Relaxed structures from a DFT study of interstitial H in amorphous Ga-Zn oxide (Ga:Zn = 2:1)

They can include metastable forms and reference structures, such as a clean host or a free molecule. Learned potentials proposed many of the starting structures, and made any amorphous part.

A periodic cell (Ga48HO96Zn24, charge +1), relaxed in r2SCAN:
169
Lattice="12.7984 0 0 0 12.7984 0 0 0 12.7984" pbc="T T T"
Ga 6.532 0.28 0.059
O 0.463 0.393 0.088
O 7.696 9.277 0.121
Ga 8.317 3.267 0.219
Ga 12.599 4.709 0.165
O 10.421 1.456 0.459
O 6.619 4.153 0.45
O 5.374 11.22 0.69
Ga 9.766 12.54 0.819
Ga 3.485 1.442 0.931
O 9.027 6.564 0.943
Zn 12.535 7.948 0.867
O 5.379 1.44 1.034
Ga 4.592 7.484 1.039
O 9.801 4.043 1.079
O 12.45 3.137 1.248
Zn 3.029 4.615 1.15
Zn 7.199 5.896 1.231
O 7.896 12.582 1.231
Zn 9.058 8.511 1.38
Ga 6.538 9.96 1.413
O 12.11 6.03 1.536
O 2.525 2.822 1.677
O 10.936 8.94 1.724
Ga 10.775 2.669 1.838
Ga 6.013 2.999 1.841
O 2.822 12.779 1.792
Zn 0.935 12.535 1.939
O 3.895 6.119 2.031
O 7.772 2.58 2.123
Zn 10.308 5.601 2.182
O 5.649 8.515 2.192
O 1.084 7.852 2.305
Zn 4.09 11.521 2.251
O 10.702 12.132 2.345
O 0.516 10.704 2.507
Ga 11.478 10.526 2.601
Ga 0.985 2.785 2.675
O 7.593 10.493 2.839
O 0.254 1.164 2.989
O 4.832 3.708 3.024
O 3.461 9.833 2.959
Ga 7.237 12.3 2.968
O 6.704 5.804 3.05
Ga 1.672 9.384 3.109
Ga 0.473 6.286 3.156
O 0.522 4.403 3.444
O 5.437 12.343 3.423
O 10.308 2.26 3.529
O 8.643 8.053 3.492
Ga 4.923 5.665 3.576
Zn 10.567 8.15 3.682
Ga 8.485 2.344 3.816
Ga 4.781 8.937 3.902
O 9.602 5.354 3.974
Zn 11.518 0.797 4.067
O 8.083 0.535 4.163
Ga 8.036 6.36 4.163
O 11.847 6.914 4.25
O 10.992 9.906 4.288
O 4.534 7.275 4.592
Zn 7.739 9.47 4.568
O 2.246 2.934 4.692
Ga 4.064 3.188 4.675
O 1.581 6.238 4.749
O 1.76 9.221 4.948
O 2.758 12.459 4.99
Ga 4.572 12.76 4.976
O 7.708 3.305 5.12
O 5.861 9.815 5.077
Ga 10.942 5.656 5.245
O 5.064 1.78 5.334
Ga 1.135 4.451 5.295
O 4.47 4.886 5.287
Zn 1.749 1.204 5.64
O 12.653 1.385 5.639
O 10.559 12.319 5.698
O 7.383 6.741 5.772
Zn 8.574 12.457 5.78
O 12.085 4.444 5.943
Ga 1.445 7.696 5.866
Zn 1.997 10.927 5.856
Ga 11.188 10.567 5.951
Ga 6.752 2.329 6.272
Ga 4.237 6.473 6.275
O 8.018 10.625 6.314
O 0.094 10.739 6.541
O 10.161 6.622 6.66
O 5.098 12.221 6.652
Ga 11.579 0.602 6.833
Ga 6.076 10.663 6.813
O 7.731 0.915 7.011
O 1.832 4.58 7.064
O 2.787 7.248 7.091
Ga 8.376 6.389 7.212
O 0.155 7.532 7.197
O 10.368 9.581 7.299
O 2.687 1.664 7.378
Zn 11.418 3.499 7.425
O 10.43 1.872 7.471
Ga 11.221 7.92 7.544
Zn 4.516 1.134 7.594
O 5.771 2.912 7.715
O 5.379 6.415 7.737
O 5 9.329 7.749
O 2.354 10.829 7.849
Zn 1.437 6.209 8.133
Ga 2.017 3.154 8.161
Ga 8.745 10.656 8.193
O 12.573 12.76 8.207
Ga 9.01 1.097 8.334
O 8.049 4.935 8.274
O 7.917 7.855 8.344
Ga 0.578 11.092 8.294
Zn 6.024 4.756 8.406
Ga 6.031 7.963 8.495
O 6.891 11.123 8.533
O 0.194 2.879 8.731
O 9.667 12.206 8.726
Ga 3.592 9.962 8.841
O 10.692 4.304 9.101
O 10.926 7.572 9.323
O 5.138 0.864 9.507
Ga 0.133 1.181 9.512
O 8.328 2.241 9.59
Zn 6.342 2.386 9.618
Ga 8.931 4.027 9.619
Ga 9.225 8.103 9.716
O 2.791 3.377 9.827
O 0.732 5.598 9.837
Ga 5.86 11.944 9.817
O 9.006 9.889 9.914
O 12.753 10.559 9.925
Ga 12.259 4.22 10.028
O 2.597 8.776 9.965
O 1.718 0.538 10.102
O 4.398 10.914 10.216
Zn 3.435 1.609 10.335
O 6.143 4.194 10.272
O 5.638 8.129 10.278
Zn 10.861 11.832 10.389
O 11.544 0.866 10.649
Zn 12.339 7.052 10.602
O 3.837 5.97 10.805
Ga 3.887 7.762 10.88
Ga 1.156 9.63 11.013
O 8.671 7.138 11.131
Ga 2.565 4.662 11.164
H 8.066 1.643 11.271
O 6.883 12.071 11.338
O 8.843 4.31 11.456
O 12.57 3.276 11.552
Zn 8.306 10.719 11.555
O 11.425 5.68 11.728
Zn 6.953 7.855 11.674
Ga 5.376 4.866 11.773
Ga 1.818 12.625 11.803
O 0.227 8.316 11.854
O 3.438 0.729 12.044
O 2.1 10.833 12.036
O 7.626 1.765 12.138
Ga 9.63 5.859 12.079
Zn 4.058 10.551 12.14
O 9.956 11.524 12.117
Ga 12.04 1.629 12.286
O 3.94 3.876 12.353
O 3.891 8.567 12.552
O 1.564 5.162 12.654
O 5.874 6.569 12.717

A periodic cell (Ga48HO96Zn24, charge +1), relaxed in HSE06:
169
Lattice="12.7984 0 0 0 12.7984 0 0 0 12.7984" pbc="T T T"
Ga 6.544 0.298 0.054
O 0.468 0.405 0.097
O 7.689 9.274 0.127
Ga 8.312 3.276 0.205
Ga 12.59 4.708 0.161
O 10.426 1.442 0.449
O 6.621 4.151 0.448
O 5.361 11.2 0.698
Ga 9.76 12.529 0.8
Ga 3.484 1.432 0.941
O 9.021 6.556 0.936
Zn 12.541 7.944 0.87
O 5.379 1.442 1.023
Ga 4.593 7.477 1.039
O 9.791 4.029 1.072
Zn 3.028 4.613 1.155
Zn 7.195 5.89 1.235
O 7.89 12.58 1.225
O 12.436 3.137 1.251
Zn 9.06 8.502 1.379
Ga 6.529 9.953 1.411
O 12.115 6.021 1.537
O 2.535 2.816 1.687
O 10.936 8.933 1.725
Ga 10.759 2.653 1.819
Ga 6.012 2.998 1.834
O 2.82 12.773 1.792
O 3.902 6.117 2.033
Zn 0.93 12.539 1.953
O 7.765 2.577 2.116
Zn 10.307 5.59 2.169
O 5.635 8.515 2.191
O 1.086 7.848 2.312
Zn 4.089 11.516 2.256
O 10.699 12.106 2.298
O 0.517 10.697 2.501
Ga 0.978 2.794 2.649
Ga 11.481 10.523 2.59
O 7.572 10.494 2.837
O 0.276 1.176 3.017
O 4.846 3.708 3.026
O 3.456 9.833 2.981
Ga 7.228 12.297 2.958
O 6.705 5.817 3.054
Ga 1.669 9.382 3.112
Ga 0.469 6.287 3.159
O 0.56 4.407 3.434
O 5.434 12.352 3.425
O 10.301 2.259 3.513
O 8.647 8.056 3.498
Ga 4.928 5.671 3.576
Zn 10.572 8.168 3.688
Ga 8.478 2.328 3.802
Ga 4.78 8.935 3.905
O 9.606 5.363 3.968
O 8.083 0.523 4.149
Zn 11.557 0.89 4.127
Ga 8.043 6.363 4.161
O 11.836 6.907 4.239
O 11.01 9.92 4.284
O 4.534 7.277 4.592
Zn 7.729 9.474 4.564
O 2.263 2.948 4.721
Ga 4.073 3.198 4.673
O 1.564 6.241 4.756
O 1.742 9.223 4.949
O 2.764 12.469 5.009
Ga 4.573 12.771 4.975
O 7.718 3.288 5.108
O 5.856 9.807 5.085
Ga 10.943 5.655 5.24
O 5.066 1.788 5.332
Ga 1.14 4.454 5.294
O 4.47 4.895 5.279
Zn 1.769 1.224 5.657
O 12.665 1.395 5.7
O 10.57 12.32 5.714
O 7.4 6.723 5.771
Zn 8.586 12.463 5.772
O 12.08 4.433 5.923
Ga 1.445 7.7 5.866
Ga 11.199 10.568 5.949
Zn 1.999 10.926 5.861
Ga 6.759 2.328 6.262
Ga 4.235 6.476 6.271
O 8.012 10.635 6.324
O 0.096 10.758 6.549
O 5.108 12.231 6.641
O 10.167 6.612 6.66
Ga 6.074 10.672 6.813
Ga 11.582 0.578 6.865
O 7.747 0.927 7.001
O 1.814 4.578 7.073
O 2.785 7.243 7.081
Ga 8.385 6.381 7.211
O 0.149 7.54 7.188
O 10.371 9.575 7.278
O 2.696 1.675 7.407
Zn 11.433 3.485 7.418
O 10.441 1.86 7.484
Ga 11.217 7.92 7.538
Zn 4.526 1.142 7.591
O 5.786 2.913 7.705
O 5.377 6.416 7.729
O 5.014 9.337 7.761
O 2.359 10.816 7.854
Zn 1.416 6.211 8.123
Ga 2.017 3.163 8.173
Ga 8.727 10.673 8.19
O 12.571 12.741 8.234
Ga 9.01 1.103 8.331
O 8.059 4.933 8.277
O 7.911 7.836 8.343
Ga 0.588 11.08 8.3
Zn 6.036 4.76 8.402
Ga 6.03 7.956 8.49
O 6.88 11.153 8.53
O 0.201 2.869 8.743
O 9.656 12.21 8.723
Ga 3.599 9.96 8.847
O 10.7 4.291 9.099
O 10.915 7.585 9.315
O 5.136 0.873 9.51
Ga 0.144 1.174 9.518
O 8.333 2.24 9.592
Zn 6.346 2.395 9.605
Ga 8.944 4.022 9.614
Ga 9.217 8.108 9.703
O 2.775 3.375 9.844
O 0.702 5.605 9.825
Ga 5.85 11.955 9.82
O 8.969 9.886 9.893
O 12.77 10.533 9.919
Ga 12.264 4.212 10.024
O 2.612 8.777 9.973
O 1.715 0.527 10.117
O 4.402 10.914 10.214
Zn 3.423 1.595 10.332
O 6.127 4.196 10.27
O 5.637 8.116 10.271
Zn 10.847 11.85 10.383
Zn 12.323 7.051 10.604
O 11.56 0.862 10.652
O 3.834 5.967 10.814
Ga 3.892 7.754 10.88
Ga 1.162 9.621 11.017
O 8.677 7.156 11.13
Ga 2.582 4.65 11.182
H 8.07 1.664 11.257
O 6.862 12.075 11.345
O 8.837 4.322 11.445
Zn 8.288 10.716 11.548
O 12.541 3.279 11.557
O 11.413 5.689 11.741
Zn 6.951 7.85 11.673
Ga 5.377 4.871 11.771
Ga 1.816 12.622 11.818
O 0.232 8.312 11.852
O 2.098 10.831 12.033
O 3.421 0.742 12.053
O 7.647 1.766 12.131
Ga 9.622 5.868 12.07
Zn 4.054 10.538 12.137
O 9.935 11.526 12.093
Ga 12.041 1.625 12.285
O 3.951 3.886 12.364
O 3.895 8.551 12.549
O 1.558 5.135 12.651
O 5.874 6.564 12.718

A periodic cell (Ga48HO96Zn24, charge -1), relaxed in r2SCAN:
169
Lattice="12.7984 0 0 0 12.7984 0 0 0 12.7984" pbc="T T T"
Ga 6.536 0.514 0.034
O 0.44 0.415 0.125
Ga 8.187 3.326 0.063
Ga 12.585 4.669 0.167
O 10.339 1.46 0.358
O 6.553 4.301 0.459
Zn 9.321 8.531 0.569
Ga 9.676 12.525 0.7
O 5.269 11.134 0.79
O 9.757 4.105 0.891
Zn 12.58 7.89 0.854
O 9.038 6.584 1.001
Ga 4.595 7.55 0.992
Ga 3.465 1.418 1.071
Zn 3.027 4.647 1.133
O 5.338 1.492 1.185
O 7.843 12.683 1.19
O 12.387 3.112 1.256
Zn 7.183 6.028 1.276
Ga 6.58 9.977 1.389
O 12.075 5.991 1.522
O 10.93 8.907 1.544
Ga 10.652 2.698 1.703
O 2.488 2.856 1.664
Ga 5.994 3.115 1.836
O 2.772 12.768 1.903
O 3.916 6.171 1.993
Zn 0.87 12.528 1.967
O 7.77 2.723 2.053
O 10.725 12.079 2.101
Zn 10.264 5.599 2.217
O 5.693 8.511 2.166
O 1.083 7.813 2.309
Zn 4.056 11.492 2.315
O 0.526 10.655 2.419
Ga 11.474 10.502 2.457
Ga 0.943 2.8 2.639
O 7.584 10.579 2.807
Ga 7.149 12.364 2.921
O 4.793 3.777 3.034
O 3.447 9.777 2.996
O 0.328 1.167 3.101
O 6.685 5.838 3.087
Ga 1.649 9.353 3.123
Ga 0.415 6.272 3.161
O 10.292 2.371 3.438
O 0.505 4.391 3.44
Zn 10.439 8.159 3.51
O 5.384 12.339 3.498
Ga 4.902 5.715 3.583
Ga 8.458 2.457 3.741
O 8.58 8.038 3.751
Ga 4.856 8.936 3.852
O 8.043 0.658 4.026
O 9.53 5.299 3.976
O 11.73 6.905 4.142
O 11.055 9.867 4.131
Zn 11.591 1.097 4.182
Ga 7.984 6.359 4.272
O 4.558 7.321 4.621
Zn 7.884 9.641 4.562
O 2.291 2.988 4.72
Ga 4.101 3.243 4.723
O 1.522 6.236 4.739
O 1.668 9.232 4.967
O 5.931 9.84 5.024
Ga 4.559 -0.001 5.071
O 7.688 3.377 5.066
O 2.737 12.474 5.059
Ga 10.892 5.655 5.203
O 5.079 1.804 5.327
Ga 1.114 4.441 5.298
O 4.502 4.944 5.317
O 10.734 12.556 5.437
Zn 8.724 12.668 5.602
Zn 1.806 1.271 5.668
O 12.738 1.671 5.812
Ga 10.889 10.62 5.77
Zn 1.808 10.977 5.825
O 12.06 4.476 5.909
O 7.33 6.543 5.913
Ga 1.512 7.676 5.875
O 8.856 10.771 5.898
Ga 6.782 2.414 6.266
Ga 4.398 6.53 6.348
O 12.65 10.845 6.419
O 10.175 6.571 6.673
O 5.122 12.204 6.724
Ga 11.67 0.596 6.803
Ga 5.732 10.484 6.755
O 7.756 0.943 6.887
O 1.761 4.554 7.081
O 2.834 7.174 7.073
O 0.225 7.51 7.222
Ga 8.421 6.254 7.295
O 10.488 9.481 7.314
O 2.745 1.685 7.412
Zn 11.492 3.424 7.367
O 10.467 1.812 7.478
Ga 11.277 7.823 7.541
O 5.764 2.997 7.649
O 7.163 9.706 7.651
Zn 4.605 1.395 7.756
O 5.479 6.54 7.84
O 4.68 9.311 7.756
O 2.123 10.779 7.809
Ga 8.88 10.418 7.916
O 8.104 4.676 8.138
Zn 1.487 6.188 8.141
Ga 2.017 3.144 8.181
Ga 0.334 10.958 8.199
O 12.587 12.73 8.207
Ga 8.987 1.042 8.261
Zn 6.081 4.763 8.426
Ga 6.228 8.187 8.431
O 9.585 12.093 8.547
O 8.041 7.434 8.688
O 0.206 2.842 8.751
H 6.691 11.854 8.754
Ga 3.417 10.069 8.85
O 10.776 4.32 9.05
O 11.027 7.541 9.346
Ga 0.144 1.135 9.514
O 8.419 2.202 9.522
Ga 9.03 3.942 9.532
O 5.091 1.151 9.699
O 2.765 3.497 9.83
Ga 9.358 8.118 9.795
O 8.966 9.898 9.815
O 0.813 5.569 9.887
O 12.632 10.493 9.893
Ga 5.678 12.175 9.868
Ga 12.301 4.186 10.025
O 2.538 8.825 9.98
O 1.743 0.675 10.189
Zn 6.572 2.39 10.209
O 5.696 8.309 10.227
O 4.244 11.063 10.193
O 6.107 4.276 10.291
Zn 10.729 11.783 10.261
Zn 3.43 1.838 10.549
O 11.535 0.769 10.614
Zn 12.394 7.017 10.63
O 3.83 6.097 10.815
Ga 3.95 7.888 10.807
Ga 1.102 9.667 11.005
Ga 2.51 4.819 11.123
O 8.76 4.424 11.326
Zn 8.122 10.836 11.353
O 6.637 12.087 11.449
O 8.978 7.445 11.457
O 12.545 3.224 11.554
Zn 7.003 7.916 11.575
O 11.451 5.63 11.708
Ga 5.34 4.988 11.76
Ga 1.817 12.677 11.839
O 0.227 8.322 11.857
O 7.332 1.954 12.016
O 2.043 10.874 12.024
O 9.808 11.522 11.983
Zn 4.041 10.62 12.148
O 3.428 0.768 12.157
Ga 11.984 1.565 12.235
Ga 9.67 5.785 12.159
O 3.9 3.973 12.302
O 3.876 8.624 12.513
O 1.527 5.196 12.672
O 5.916 6.688 12.67
O 7.658 9.39 12.794

A periodic cell (Ga48HO96Zn24, charge -1), relaxed in HSE06:
169
Lattice="12.7984 0 0 0 12.7984 0 0 0 12.7984" pbc="T T T"
Ga 6.552 0.534 0.03
O 7.652 9.385 0.001
O 0.435 0.422 0.123
Ga 8.187 3.336 0.062
Ga 12.574 4.677 0.163
O 10.35 1.445 0.36
O 6.556 4.298 0.459
Zn 9.314 8.525 0.578
Ga 9.67 12.519 0.697
O 5.249 11.106 0.793
O 9.748 4.087 0.898
Zn 12.585 7.892 0.858
O 9.035 6.575 0.986
Ga 4.592 7.539 0.99
Ga 3.461 1.415 1.068
Zn 3.019 4.647 1.138
O 5.334 1.498 1.163
O 7.838 12.682 1.189
O 12.376 3.129 1.257
Zn 7.18 6.021 1.278
Ga 6.565 9.968 1.386
O 12.08 5.991 1.527
O 10.93 8.906 1.546
Ga 10.65 2.684 1.698
O 2.499 2.852 1.677
Ga 5.99 3.111 1.829
O 2.77 12.765 1.895
O 7.759 2.712 2.05
O 3.919 6.168 1.998
Zn 0.868 12.534 1.973
O 10.715 12.054 2.083
Zn 10.263 5.587 2.202
O 5.676 8.507 2.163
O 1.084 7.815 2.318
Zn 4.054 11.492 2.321
O 0.525 10.654 2.424
Ga 11.477 10.495 2.457
Ga 0.933 2.807 2.613
O 7.56 10.578 2.801
Ga 7.14 12.359 2.915
O 4.81 3.777 3.04
O 3.442 9.781 3.016
O 0.317 1.185 3.089
O 6.689 5.853 3.09
Ga 1.647 9.355 3.129
Ga 0.415 6.276 3.165
O 10.285 2.359 3.428
O 0.552 4.401 3.428
Zn 10.448 8.171 3.527
O 5.38 12.353 3.496
Ga 4.91 5.718 3.584
Ga 8.455 2.436 3.728
O 8.59 8.041 3.757
Ga 4.852 8.932 3.851
O 8.044 0.642 4.017
O 9.541 5.315 3.971
O 11.73 6.9 4.14
O 11.065 9.876 4.134
Zn 11.604 1.127 4.206
Ga 7.996 6.363 4.269
O 4.562 7.321 4.621
Zn 7.879 9.643 4.558
Ga 4.111 3.251 4.724
O 2.307 3.001 4.755
O 1.505 6.243 4.751
O 1.66 9.234 4.97
O 5.924 9.835 5.022
Ga 4.562 0.005 5.072
O 7.703 3.357 5.056
O 2.744 12.481 5.079
Ga 10.898 5.654 5.201
O 5.079 1.809 5.333
Ga 1.122 4.447 5.297
O 4.503 4.952 5.311
O 10.741 12.552 5.444
Zn 8.732 12.665 5.596
Zn 1.827 1.287 5.691
O 12.747 1.647 5.826
Ga 10.891 10.622 5.773
Zn 1.809 10.976 5.834
O 12.057 4.454 5.883
O 7.357 6.532 5.91
Ga 1.509 7.682 5.879
O 8.86 10.769 5.897
Ga 6.792 2.412 6.257
Ga 4.397 6.534 6.343
O 12.646 10.848 6.433
O 10.193 6.565 6.677
Ga 5.73 10.483 6.749
O 5.138 12.203 6.712
Ga 11.674 0.578 6.81
O 7.768 0.949 6.878
O 1.739 4.556 7.093
O 2.833 7.171 7.065
O 0.224 7.522 7.225
Ga 8.437 6.262 7.296
O 10.48 9.478 7.308
O 2.755 1.7 7.439
Zn 11.498 3.415 7.361
O 10.476 1.8 7.477
Ga 11.277 7.828 7.545
O 5.784 3.006 7.637
O 7.158 9.716 7.65
Zn 4.62 1.415 7.754
O 5.489 6.549 7.822
O 4.683 9.32 7.76
O 2.128 10.78 7.815
Ga 8.876 10.419 7.911
Zn 1.477 6.194 8.138
Ga 2.015 3.155 8.191
O 8.121 4.7 8.158
Ga 0.344 10.952 8.206
O 12.576 12.715 8.219
Ga 8.988 1.046 8.252
Zn 6.101 4.772 8.426
Ga 6.23 8.193 8.426
O 9.567 12.096 8.549
O 8.048 7.452 8.671
O 0.211 2.829 8.756
H 6.685 11.865 8.76
Ga 3.422 10.072 8.854
O 10.79 4.306 9.052
O 11.018 7.553 9.347
Ga 0.146 1.124 9.511
O 8.425 2.209 9.509
Ga 9.046 3.941 9.533
O 5.092 1.159 9.699
O 2.746 3.492 9.848
Ga 9.352 8.129 9.79
O 8.952 9.901 9.809
O 0.798 5.566 9.884
O 12.648 10.471 9.888
Ga 5.67 12.184 9.879
Ga 12.316 4.17 10.017
O 2.55 8.829 9.985
O 1.732 0.655 10.193
Zn 6.58 2.399 10.205
O 5.695 8.298 10.219
O 4.247 11.062 10.194
O 6.105 4.282 10.293
Zn 10.703 11.803 10.259
Zn 3.412 1.812 10.529
O 11.54 0.768 10.611
Zn 12.382 7.012 10.632
O 3.827 6.093 10.806
Ga 3.953 7.88 10.801
Ga 1.105 9.657 11.005
Ga 2.52 4.814 11.135
O 8.768 4.426 11.324
O 8.968 7.449 11.445
Zn 8.108 10.837 11.354
O 6.624 12.097 11.459
O 12.519 3.227 11.557
Zn 6.994 7.914 11.577
O 11.44 5.643 11.725
Ga 5.342 4.991 11.759
Ga 1.808 12.671 11.846
O 0.234 8.314 11.856
O 7.348 1.963 12.012
O 2.035 10.871 12.021
O 9.79 11.531 11.975
Ga 9.661 5.799 12.142
Zn 4.027 10.601 12.147
O 3.401 0.78 12.157
Ga 11.98 1.562 12.227
O 3.905 3.994 12.313
O 3.876 8.602 12.507
O 1.52 5.178 12.667
O 5.912 6.68 12.669

A periodic cell (Ga48O96Zn24), relaxed in r2SCAN:
168
Lattice="12.7984 0 0 0 12.7984 0 0 0 12.7984" pbc="T T T"
O 7.649 9.383 0.011
Ga 6.745 0.61 0.095
Ga 8.229 3.39 0.065
O 0.569 0.469 0.151
Ga 12.589 4.649 0.169
O 10.408 1.418 0.385
O 6.542 4.267 0.48
Zn 9.325 8.544 0.585
Ga 9.754 12.492 0.736
O 5.222 10.998 0.832
O 9.801 4.084 0.903
Zn 12.589 7.866 0.873
Ga 3.595 1.284 1.047
O 9.042 6.576 0.998
Ga 4.585 7.441 1.042
Zn 3.056 4.508 1.064
O 5.433 1.475 1.189
O 12.423 3.062 1.243
Zn 7.188 6.015 1.29
O 7.924 12.649 1.257
Ga 6.564 9.896 1.428
O 12.09 5.957 1.517
O 2.558 2.701 1.587
O 10.941 8.886 1.561
Ga 10.679 2.671 1.721
O 2.82 12.605 1.717
Ga 6.048 3.11 1.906
O 3.924 6.021 1.986
Zn 0.905 12.473 1.966
O 7.817 2.713 2.09
O 10.816 12.049 2.122
Zn 10.272 5.589 2.219
O 5.69 8.417 2.204
O 1.108 7.779 2.312
Zn 4.093 11.435 2.421
Ga 11.516 10.454 2.499
O 0.565 10.613 2.452
Ga 1.009 2.729 2.591
O 7.549 10.532 2.844
Ga 7.174 12.324 2.97
O 0.406 1.11 3.117
O 4.805 3.702 3.081
O 6.684 5.765 3.094
Ga 0.441 6.229 3.146
O 3.472 9.725 3.061
Ga 1.671 9.301 3.158
O 0.619 4.346 3.371
O 10.335 2.326 3.455
Zn 10.435 8.124 3.523
O 5.402 12.343 3.543
Ga 4.9 5.639 3.608
O 8.572 8.008 3.738
Ga 8.504 2.427 3.783
Ga 4.882 8.876 3.904
O 9.519 5.268 3.971
O 8.068 0.627 4.063
O 11.729 6.849 4.104
Zn 11.644 1.054 4.187
O 11.063 9.822 4.164
Ga 7.979 6.327 4.27
O 4.554 7.254 4.632
Zn 7.894 9.596 4.595
O 2.323 2.933 4.716
O 1.516 6.202 4.737
Ga 4.125 3.195 4.781
O 1.662 9.198 5
O 7.744 3.329 5.129
O 5.938 9.794 5.096
O 2.784 12.42 5.055
Ga 4.596 12.784 5.139
Ga 10.887 5.626 5.194
Ga 1.127 4.391 5.258
O 5.125 1.777 5.386
O 4.534 4.894 5.366
O 10.755 12.518 5.467
Zn 8.751 12.636 5.639
Zn 1.834 1.218 5.655
O 12.774 1.622 5.807
O 12.059 4.418 5.841
Ga 10.903 10.594 5.796
O 7.319 6.561 5.905
Ga 1.518 7.63 5.884
O 8.847 10.728 5.933
Zn 1.834 10.942 5.852
Ga 6.818 2.369 6.319
Ga 4.421 6.496 6.375
O 12.669 10.85 6.441
O 10.175 6.569 6.652
Ga 11.726 0.55 6.823
Ga 5.719 10.489 6.809
O 5.135 12.213 6.813
O 7.777 0.885 6.942
O 1.727 4.511 7.048
O 2.841 7.126 7.083
O 0.223 7.473 7.227
Zn 11.531 3.402 7.339
Ga 8.413 6.289 7.288
O 10.505 9.481 7.349
O 2.779 1.652 7.395
O 10.525 1.786 7.471
Ga 11.276 7.806 7.54
O 5.833 2.934 7.738
Zn 4.622 1.346 7.819
O 4.671 9.283 7.79
O 2.147 10.767 7.848
O 5.498 6.545 7.871
O 7.104 9.898 7.872
Ga 8.895 10.441 7.953
Ga 2.024 3.103 8.142
Zn 1.477 6.134 8.114
O 8.11 4.734 8.171
Ga 0.349 10.943 8.217
O 12.69 12.739 8.231
Ga 9.048 1.052 8.27
Zn 6.093 4.758 8.439
Ga 6.218 8.217 8.485
O 8.047 7.526 8.642
O 9.623 12.103 8.576
O 0.221 2.827 8.755
Ga 3.414 10.024 8.895
O 10.806 4.335 9.015
O 11.002 7.523 9.342
O 8.488 2.235 9.511
Ga 9.066 3.985 9.53
Ga 0.206 1.134 9.556
O 2.767 3.622 9.738
O 5.044 1.246 9.782
Ga 9.356 8.157 9.799
O 0.813 5.581 9.897
O 8.998 9.939 9.861
O 12.632 10.466 9.899
Ga 12.307 4.167 10.009
O 2.532 8.771 10.013
Zn 6.649 2.39 10.158
O 1.83 0.855 10.302
O 6.127 4.259 10.303
O 5.679 8.28 10.281
O 4.17 10.941 10.345
Zn 10.718 11.774 10.3
Zn 12.36 7.02 10.623
O 11.62 0.713 10.667
Ga 4.956 12.495 10.727
Zn 3.507 2.195 10.774
O 3.841 6.055 10.909
Ga 3.945 7.848 10.851
Ga 2.408 4.895 11.042
Ga 1.074 9.624 11.006
O 8.778 4.474 11.325
Zn 8.054 10.853 11.367
O 12.552 3.228 11.546
O 8.976 7.47 11.455
O 6.594 12.195 11.486
Zn 7.002 7.887 11.612
O 11.464 5.628 11.71
Ga 5.322 4.926 11.764
Ga 1.877 12.661 11.832
O 0.209 8.291 11.87
O 3.687 0.566 12.048
O 7.468 1.995 11.994
O 9.755 11.526 11.997
Ga 9.692 5.832 12.145
O 1.967 10.849 12.056
O 3.891 3.779 12.182
Ga 12.053 1.564 12.273
Zn 3.853 10.41 12.406
O 3.759 8.472 12.594
O 1.554 5.137 12.676
O 5.91 6.644 12.687
